Relaxed structures from a DFT study of the Rh vacancy at the top of the slip by 1/6[11-2] on (111) in Rh (Fm-3m)

They can include metastable forms and reference structures, such as a clean host or a free molecule. Learned potentials proposed many of the starting structures, and made any amorphous part.

A guest at one site (Rh119), relaxed in r2SCAN with the slip held:
119
Lattice="8.0634 -4.6554 0 0 9.3109 0 -0.5913 1.2104 22.0072" pbc="T T T"
Rh 5.376 -1.552 1.072
Rh 1.345 0.776 1.068
Rh 4.032 0.777 1.07
Rh 6.719 0.776 1.072
Rh -0.002 3.105 1.07
Rh 2.688 3.103 1.071
Rh 5.377 3.105 1.071
Rh 1.344 5.431 1.071
Rh 4.032 5.431 1.071
Rh 6.72 5.431 1.071
Rh 0 7.759 1.071
Rh 2.689 7.758 1.072
Rh 4.031 -0.778 3.267
Rh 6.714 -0.773 3.28
Rh 0 1.554 3.264
Rh 2.689 1.552 3.272
Rh 5.375 1.554 3.267
Rh 1.343 3.879 3.267
Rh 4.033 3.879 3.267
Rh 6.724 3.882 3.279
Rh -0.001 6.207 3.267
Rh 2.688 6.202 3.28
Rh 5.376 6.206 3.267
Rh 1.346 8.534 3.265
Rh 6.721 -2.332 5.469
Rh 2.689 0.002 5.465
Rh 5.373 0.003 5.471
Rh 1.345 2.327 5.466
Rh 4.031 2.326 5.469
Rh 6.717 2.326 5.472
Rh 0.003 4.657 5.468
Rh 2.689 4.652 5.471
Rh 5.372 4.654 5.472
Rh 1.342 6.988 5.469
Rh 4.034 6.985 5.469
Rh 0 9.31 5.463
Rh 5.381 -1.55 7.66
Rh 1.362 0.787 7.659
Rh 4.006 0.788 7.693
Rh 6.714 0.776 7.667
Rh 0.012 3.1 7.663
Rh 2.685 3.075 7.692
Rh 5.361 3.095 7.674
Rh 1.349 5.435 7.659
Rh 4.03 5.426 7.667
Rh 6.728 5.427 7.665
Rh 0 7.768 7.665
Rh 2.69 7.772 7.663
Rh 4.021 -0.776 9.817
Rh 6.719 -0.78 9.834
Rh 5.32 1.543 9.846
Rh 0.065 1.557 9.829
Rh 3.996 3.836 9.845
Rh 1.34 3.87 9.816
Rh 6.721 3.881 9.848
Rh -0.003 6.221 9.84
Rh 2.684 6.209 9.832
Rh 5.386 6.198 9.84
Rh 1.381 8.588 9.831
Rh 4.784 -1.891 12.104
Rh 7.474 -1.895 12.099
Rh 0.76 0.439 12.094
Rh 6.124 0.433 12.104
Rh 3.43 0.456 12.05
Rh 2.111 2.743 12.05
Rh 4.78 2.76 12.104
Rh 7.468 2.764 12.118
Rh 0.755 5.087 12.103
Rh 3.437 5.088 12.102
Rh 6.128 5.085 12.119
Rh 2.096 7.421 12.099
Rh 7.473 -3.444 14.289
Rh 3.44 -1.109 14.274
Rh 6.129 -1.118 14.286
Rh 2.097 1.211 14.266
Rh 4.781 1.209 14.284
Rh 7.47 1.209 14.289
Rh 0.76 3.534 14.276
Rh 3.437 3.535 14.284
Rh 6.129 3.538 14.294
Rh 2.096 5.867 14.285
Rh 4.782 5.865 14.289
Rh 0.755 8.194 14.289
Rh 6.127 -2.669 16.483
Rh 2.096 -0.339 16.479
Rh 4.784 -0.341 16.479
Rh 7.479 -0.346 16.471
Rh 0.754 1.984 16.48
Rh 3.438 1.985 16.479
Rh 6.126 1.984 16.481
Rh 2.097 4.313 16.48
Rh 4.782 4.315 16.48
Rh 7.473 4.314 16.485
Rh 0.753 6.641 16.482
Rh 3.439 6.649 16.472
Rh 4.784 -1.893 18.679
Rh 7.473 -1.894 18.678
Rh 0.753 0.434 18.681
Rh 3.442 0.434 18.679
Rh 6.129 0.433 18.681
Rh 2.098 2.763 18.681
Rh 4.784 2.762 18.678
Rh 7.471 2.761 18.68
Rh 0.752 5.09 18.678
Rh 3.44 5.091 18.679
Rh 6.126 5.089 18.682
Rh 2.097 7.42 18.68
Rh 7.472 -3.445 20.879
Rh 3.441 -1.117 20.879
Rh 6.129 -1.118 20.879
Rh 2.097 1.211 20.877
Rh 4.784 1.211 20.882
Rh 7.472 1.21 20.879
Rh 0.754 3.538 20.876
Rh 3.439 3.538 20.878
Rh 6.128 3.538 20.879
Rh 2.096 5.866 20.878
Rh 4.784 5.866 20.879
Rh 0.753 8.194 20.88

A guest at one site (Rh119), relaxed in r2SCAN with the slip held:
119
Lattice="8.0634 -4.6554 0 0 9.3109 0 -0.5913 1.2104 22.0072" pbc="T T T"
Rh 5.369 -1.549 1.083
Rh 1.344 0.776 1.075
Rh 4.033 0.778 1.07
Rh 6.72 0.776 1.072
Rh -0.001 3.103 1.07
Rh 2.689 3.104 1.071
Rh 5.382 3.107 1.084
Rh 1.344 5.426 1.083
Rh 4.032 5.431 1.072
Rh 6.719 5.433 1.069
Rh 0.001 7.757 1.07
Rh 2.687 7.757 1.071
Rh 4.029 -0.773 3.274
Rh 6.724 -0.777 3.272
Rh 2.685 1.549 3.27
Rh 5.372 1.549 3.272
Rh 0.003 1.55 3.269
Rh 1.345 3.876 3.274
Rh 4.027 3.878 3.273
Rh 6.723 3.881 3.273
Rh -0.001 6.212 3.271
Rh 2.689 6.211 3.272
Rh 5.379 6.204 3.271
Rh 1.344 8.539 3.268
Rh 6.73 -2.333 5.473
Rh 2.667 0.012 5.49
Rh 5.374 -0.004 5.469
Rh 1.344 2.305 5.489
Rh 4.022 2.322 5.475
Rh 6.718 2.331 5.47
Rh 0.004 4.658 5.466
Rh 2.684 4.656 5.468
Rh 5.377 4.651 5.47
Rh 1.344 6.994 5.473
Rh 4.035 6.987 5.467
Rh 0.019 9.321 5.488
Rh 0.027 3.064 7.647
Rh 2.666 7.802 7.649
Rh 5.374 -1.554 7.653
Rh 3.982 0.777 7.654
Rh 6.717 0.776 7.652
Rh 2.662 3.059 7.654
Rh 5.376 3.104 7.656
Rh 1.342 5.431 7.652
Rh 4.03 5.429 7.652
Rh 6.768 5.433 7.653
Rh 0.027 7.802 7.654
Rh 4.025 -0.772 9.819
Rh 6.713 -0.781 9.821
Rh 0.035 1.541 9.785
Rh 2.647 1.527 9.79
Rh 5.372 1.559 9.833
Rh 1.342 3.872 9.819
Rh 4.036 3.872 9.834
Rh 6.732 3.887 9.821
Rh 0.004 6.208 9.831
Rh 2.681 6.204 9.822
Rh 5.379 6.21 9.829
Rh 1.353 8.572 9.785
Rh 4.783 -1.893 12.105
Rh 7.474 -1.905 12.088
Rh 0.757 0.439 12.09
Rh 3.444 0.437 12.105
Rh 6.127 0.435 12.108
Rh 2.101 2.764 12.104
Rh 4.782 2.761 12.114
Rh 7.472 2.762 12.104
Rh 0.752 5.089 12.105
Rh 3.44 5.089 12.109
Rh 6.128 5.089 12.105
Rh 2.088 7.424 12.087
Rh 7.472 -3.446 14.288
Rh 3.438 -1.116 14.284
Rh 6.131 -1.119 14.283
Rh 2.096 1.21 14.289
Rh 4.785 1.21 14.295
Rh 7.472 1.21 14.291
Rh 0.753 3.536 14.284
Rh 3.441 3.539 14.294
Rh 6.129 3.539 14.293
Rh 2.097 5.87 14.284
Rh 4.784 5.865 14.291
Rh 0.751 8.193 14.287
Rh 6.129 -2.669 16.482
Rh 2.097 -0.341 16.483
Rh 4.784 -0.343 16.486
Rh 7.474 -0.343 16.48
Rh 0.753 1.985 16.485
Rh 3.441 1.987 16.484
Rh 6.129 1.985 16.487
Rh 2.095 4.314 16.484
Rh 4.784 4.315 16.488
Rh 7.472 4.314 16.485
Rh 0.753 6.643 16.484
Rh 3.439 6.643 16.481
Rh 4.785 -1.894 18.684
Rh 7.473 -1.893 18.68
Rh 0.753 0.435 18.682
Rh 3.44 0.434 18.685
Rh 6.128 0.434 18.686
Rh 2.096 2.762 18.682
Rh 4.784 2.762 18.686
Rh 7.473 2.762 18.685
Rh 0.752 5.091 18.684
Rh 3.44 5.09 18.686
Rh 6.128 5.09 18.684
Rh 2.097 7.418 18.684
Rh 7.473 -3.445 20.882
Rh 3.44 -1.117 20.884
Rh 6.127 -1.117 20.882
Rh 2.096 1.211 20.882
Rh 4.784 1.21 20.885
Rh 7.473 1.21 20.883
Rh 0.753 3.538 20.882
Rh 3.442 3.539 20.883
Rh 6.128 3.539 20.883
Rh 2.096 5.865 20.884
Rh 4.785 5.866 20.883
Rh 0.753 8.192 20.882

A guest at one site (Rh119), relaxed in r2SCAN with the slip held:
119
Lattice="8.0634 -4.6554 0 0 9.3109 0 -0.5913 1.2104 22.0072" pbc="T T T"
Rh 5.379 -1.555 1.075
Rh 1.344 0.779 1.072
Rh 4.027 0.778 1.078
Rh 6.724 0.775 1.075
Rh 0.002 3.102 1.073
Rh 2.685 3.102 1.073
Rh 5.373 3.101 1.075
Rh 1.344 5.427 1.077
Rh 4.027 5.43 1.075
Rh 6.724 5.434 1.079
Rh -0.001 7.763 1.075
Rh 2.689 7.764 1.075
Rh 4.034 -0.772 3.272
Rh 6.73 -0.782 3.276
Rh 5.374 1.547 3.271
Rh 0.021 1.563 3.292
Rh 2.668 1.563 3.291
Rh 1.344 3.859 3.29
Rh 4.021 3.873 3.277
Rh 6.717 3.884 3.27
Rh 0.004 6.208 3.271
Rh 2.684 6.207 3.27
Rh 5.377 6.202 3.27
Rh 1.344 8.547 3.277
Rh 6.767 -2.328 5.456
Rh 2.664 0.04 5.457
Rh 5.377 0 5.459
Rh 3.983 2.327 5.457
Rh 6.72 2.329 5.458
Rh 0.023 4.615 5.456
Rh 2.663 4.614 5.456
Rh 5.375 4.655 5.457
Rh 1.345 6.983 5.458
Rh 4.033 6.982 5.458
Rh 0.024 9.353 5.457
Rh 5.378 -1.547 7.641
Rh 1.342 0.802 7.616
Rh 4.021 0.781 7.634
Rh 6.718 0.772 7.64
Rh 0.022 3.089 7.616
Rh 2.669 3.093 7.615
Rh 5.373 3.108 7.641
Rh 1.343 5.421 7.634
Rh 4.033 5.426 7.641
Rh 6.73 5.437 7.634
Rh 0.005 7.76 7.641
Rh 2.684 7.759 7.641
Rh 4.032 -0.774 9.824
Rh 6.734 -0.776 9.821
Rh -0.003 1.551 9.828
Rh 2.684 1.553 9.826
Rh 5.373 1.556 9.825
Rh 1.342 3.875 9.826
Rh 4.017 3.871 9.821
Rh 6.72 3.88 9.825
Rh 0.001 6.207 9.824
Rh 2.69 6.203 9.824
Rh 5.376 6.206 9.825
Rh 1.351 8.547 9.82
Rh 4.785 -1.895 12.108
Rh 7.472 -1.894 12.11
Rh 0.753 0.435 12.109
Rh 3.441 0.434 12.11
Rh 6.129 0.428 12.095
Rh 2.096 2.763 12.108
Rh 4.787 2.763 12.106
Rh 7.471 2.764 12.109
Rh 0.754 5.09 12.11
Rh 3.441 5.092 12.106
Rh 6.128 5.09 12.108
Rh 2.092 7.422 12.096
Rh 7.471 -3.445 14.294
Rh 3.439 -1.118 14.291
Rh 6.128 -1.117 14.293
Rh 2.098 1.21 14.294
Rh 4.785 1.211 14.295
Rh 7.471 1.209 14.29
Rh 0.753 3.539 14.296
Rh 3.442 3.538 14.293
Rh 6.128 3.538 14.294
Rh 2.097 5.866 14.293
Rh 4.784 5.866 14.295
Rh 0.753 8.194 14.295
Rh 6.128 -2.668 16.489
Rh 2.097 -0.341 16.489
Rh 4.784 -0.341 16.489
Rh 7.473 -0.342 16.485
Rh 0.753 1.986 16.487
Rh 3.44 1.987 16.49
Rh 6.129 1.986 16.489
Rh 2.096 4.314 16.487
Rh 4.785 4.314 16.49
Rh 7.472 4.314 16.49
Rh 0.752 6.641 16.489
Rh 3.44 6.642 16.489
Rh 4.785 -1.894 18.688
Rh 7.472 -1.893 18.687
Rh 0.753 0.434 18.687
Rh 3.44 0.435 18.689
Rh 6.127 0.435 18.686
Rh 2.096 2.763 18.686
Rh 4.784 2.762 18.689
Rh 7.472 2.762 18.689
Rh 0.752 5.09 18.688
Rh 3.442 5.09 18.688
Rh 6.128 5.09 18.688
Rh 2.096 7.417 18.688
Rh 7.473 -3.447 20.882
Rh 3.44 -1.117 20.883
Rh 6.128 -1.116 20.882
Rh 2.096 1.209 20.882
Rh 4.779 1.214 20.895
Rh 7.471 1.21 20.882
Rh 0.753 3.538 20.886
Rh 3.441 3.54 20.882
Rh 6.128 3.538 20.884
Rh 2.098 5.866 20.883
Rh 4.79 5.869 20.895
Rh 0.753 8.188 20.895

A guest at one site (Rh119), relaxed in r2SCAN with the slip held:
119
Lattice="8.0634 -4.6554 0 0 9.3109 0 -0.5913 1.2104 22.0072" pbc="T T T"
Rh 5.379 -1.548 1.075
Rh 1.365 0.787 1.098
Rh 4.011 0.787 1.098
Rh 6.717 0.771 1.076
Rh 0.011 3.097 1.081
Rh 2.688 3.081 1.098
Rh 5.365 3.097 1.082
Rh 1.348 5.432 1.074
Rh 4.027 5.431 1.074
Rh 6.721 5.427 1.075
Rh -0.003 7.763 1.074
Rh 2.688 7.772 1.082
Rh 6.72 -0.776 3.261
Rh 4.008 -0.734 3.262
Rh 0.045 1.552 3.261
Rh 5.331 1.552 3.262
Rh 1.368 3.838 3.261
Rh 4.008 3.838 3.262
Rh 6.72 3.88 3.262
Rh 0.001 6.207 3.262
Rh 2.687 6.207 3.261
Rh 5.375 6.208 3.261
Rh 1.367 8.576 3.262
Rh 6.722 -2.323 5.448
Rh 2.688 0.021 5.428
Rh 5.365 0.006 5.443
Rh 1.364 2.317 5.427
Rh 4.01 2.315 5.426
Rh 6.718 2.332 5.449
Rh 2.688 4.644 5.442
Rh -0.003 4.652 5.448
Rh 5.378 4.652 5.449
Rh 1.349 6.984 5.449
Rh 4.028 6.982 5.449
Rh 0.011 9.317 5.442
Rh 5.371 -1.551 7.639
Rh 1.348 0.778 7.642
Rh 4.029 0.777 7.641
Rh 6.716 0.78 7.641
Rh 0.003 3.101 7.638
Rh 2.687 3.1 7.641
Rh 5.374 3.102 7.638
Rh 1.342 5.427 7.639
Rh 4.033 5.426 7.64
Rh 6.723 5.435 7.641
Rh 0.006 7.76 7.641
Rh 2.688 7.763 7.639
Rh 4.035 -0.775 9.83
Rh 6.725 -0.779 9.816
Rh 0 1.55 9.83
Rh 2.687 1.552 9.824
Rh 5.374 1.551 9.829
Rh 1.346 3.882 9.829
Rh 4.029 3.878 9.829
Rh 6.714 3.877 9.816
Rh 0.001 6.207 9.829
Rh 2.687 6.213 9.816
Rh 5.375 6.207 9.83
Rh 1.343 8.535 9.83
Rh 4.783 -1.893 12.111
Rh 7.472 -1.894 12.108
Rh 0.752 0.435 12.112
Rh 3.44 0.435 12.11
Rh 6.129 0.433 12.11
Rh 2.097 2.762 12.111
Rh 4.786 2.763 12.109
Rh 7.471 2.762 12.108
Rh 0.752 5.09 12.11
Rh 3.441 5.091 12.108
Rh 6.128 5.089 12.11
Rh 2.096 7.418 12.11
Rh 7.471 -3.445 14.298
Rh 3.44 -1.118 14.298
Rh 6.128 -1.117 14.297
Rh 2.096 1.211 14.295
Rh 4.784 1.211 14.299
Rh 7.471 1.211 14.299
Rh 0.753 3.538 14.294
Rh 3.44 3.538 14.295
Rh 6.129 3.538 14.298
Rh 2.097 5.865 14.297
Rh 4.785 5.866 14.3
Rh 0.753 8.193 14.298
Rh 6.129 -2.669 16.493
Rh 2.096 -0.343 16.491
Rh 4.784 -0.341 16.494
Rh 7.471 -0.341 16.491
Rh 0.753 1.986 16.491
Rh 3.44 1.987 16.49
Rh 6.128 1.986 16.494
Rh 2.096 4.314 16.492
Rh 4.785 4.314 16.492
Rh 7.472 4.315 16.493
Rh 0.753 6.642 16.493
Rh 3.44 6.641 16.492
Rh 4.784 -1.894 18.689
Rh 7.472 -1.892 18.687
Rh 0.753 0.433 18.688
Rh 3.439 0.433 18.687
Rh 6.123 0.438 18.7
Rh 2.097 2.763 18.691
Rh 4.785 2.764 18.687
Rh 7.472 2.762 18.689
Rh 0.751 5.089 18.687
Rh 3.442 5.09 18.688
Rh 6.134 5.093 18.7
Rh 2.097 7.412 18.7
Rh 7.476 -3.443 20.89
Rh 3.442 -1.113 20.888
Rh 6.131 -1.121 20.888
Rh 2.097 1.214 20.886
Rh 4.78 1.213 20.89
Rh 7.477 1.209 20.888
Rh 0.755 3.537 20.887
Rh 3.437 3.536 20.886
Rh 6.125 3.535 20.887
Rh 2.097 5.861 20.889
Rh 4.78 5.864 20.888
Rh 0.751 8.198 20.888

A guest at one site (Rh119), relaxed in r2SCAN with the slip held:
119
Lattice="8.0634 -4.6554 0 0 9.3109 0 -0.5913 1.2104 22.0072" pbc="T T T"
Rh 5.376 -1.552 1.067
Rh 3.985 0.776 1.066
Rh 6.72 0.777 1.066
Rh 0.023 3.063 1.067
Rh 2.664 3.061 1.067
Rh 5.375 3.104 1.067
Rh 1.344 5.431 1.066
Rh 4.031 5.431 1.067
Rh 6.766 5.431 1.067
Rh 0.024 7.801 1.067
Rh 2.664 7.8 1.068
Rh 4.02 -0.77 3.247
Rh 0.02 1.54 3.232
Rh 2.668 1.541 3.231
Rh 1.343 3.867 3.247
Rh 6.731 3.886 3.247
Rh 1.344 8.559 3.231
Rh 6.717 -0.78 3.252
Rh 5.374 1.556 3.253
Rh 4.034 3.875 3.254
Rh 0.005 6.208 3.253
Rh 2.684 6.206 3.253
Rh 5.378 6.212 3.252
Rh 6.723 -2.331 5.446
Rh 5.373 0.003 5.449
Rh 4.027 2.325 5.446
Rh 6.724 2.329 5.449
Rh -0.001 4.651 5.448
Rh 2.689 4.651 5.449
Rh 5.379 4.659 5.449
Rh 1.343 6.988 5.446
Rh 4.027 6.985 5.449
Rh 2.686 0.001 5.451
Rh 1.344 2.325 5.451
Rh 0.003 9.313 5.451
Rh 5.381 -1.555 7.633
Rh 1.344 0.776 7.641
Rh 4.033 0.775 7.647
Rh 6.72 0.777 7.645
Rh 0.001 3.105 7.644
Rh 2.688 3.106 7.646
Rh 5.369 3.1 7.633
Rh 1.344 5.437 7.634
Rh 4.032 5.432 7.644
Rh 6.718 5.429 7.646
Rh -0.002 7.759 7.645
Rh 2.689 7.76 7.646
Rh 4.032 -0.778 9.831
Rh 6.72 -0.777 9.827
Rh 0.002 1.552 9.829
Rh 2.687 1.551 9.828
Rh 5.374 1.552 9.83
Rh 1.342 3.881 9.829
Rh 4.032 3.879 9.83
Rh 6.719 3.88 9.829
Rh 0.001 6.207 9.829
Rh 2.687 6.207 9.828
Rh 5.376 6.208 9.828
Rh 1.344 8.536 9.828
Rh 4.784 -1.893 12.114
Rh 7.472 -1.895 12.11
Rh 0.752 0.435 12.111
Rh 3.44 0.435 12.116
Rh 6.129 0.435 12.112
Rh 2.098 2.762 12.112
Rh 4.784 2.762 12.114
Rh 7.472 2.762 12.114
Rh 0.752 5.09 12.113
Rh 3.44 5.09 12.113
Rh 6.128 5.09 12.114
Rh 2.097 7.418 12.114
Rh 7.472 -3.445 14.3
Rh 3.44 -1.117 14.302
Rh 6.126 -1.116 14.3
Rh 2.096 1.211 14.299
Rh 4.784 1.21 14.302
Rh 7.472 1.21 14.301
Rh 0.753 3.537 14.299
Rh 3.443 3.539 14.301
Rh 6.129 3.539 14.301
Rh 2.096 5.865 14.301
Rh 4.785 5.866 14.301
Rh 0.753 8.192 14.3
Rh 6.128 -2.668 16.491
Rh 2.095 -0.343 16.492
Rh 4.779 -0.338 16.504
Rh 7.471 -0.342 16.491
Rh 0.753 1.986 16.496
Rh 3.441 1.988 16.492
Rh 6.128 1.986 16.494
Rh 2.098 4.314 16.492
Rh 4.789 4.317 16.505
Rh 7.473 4.312 16.492
Rh 0.753 6.636 16.504
Rh 3.44 6.642 16.493
Rh 4.787 -1.897 18.693
Rh 7.474 -1.895 18.691
Rh 0.753 0.438 18.691
Rh 3.437 0.437 18.695
Rh 6.133 0.433 18.693
Rh 2.094 2.76 18.691
Rh 4.781 2.759 18.693
Rh 7.471 2.767 18.693
Rh 0.753 5.085 18.695
Rh 3.436 5.089 18.693
Rh 6.132 5.092 18.695
Rh 2.098 7.422 18.693
Rh 7.492 -3.434 20.91
Rh 3.443 -1.114 20.888
Rh 6.14 -1.124 20.894
Rh 2.076 1.224 20.911
Rh 4.782 1.206 20.889
Rh 7.476 1.211 20.888
Rh 0.753 3.514 20.911
Rh 3.43 3.532 20.894
Rh 6.126 3.542 20.887
Rh 2.092 5.866 20.888
Rh 4.786 5.861 20.888
Rh 0.753 8.206 20.894
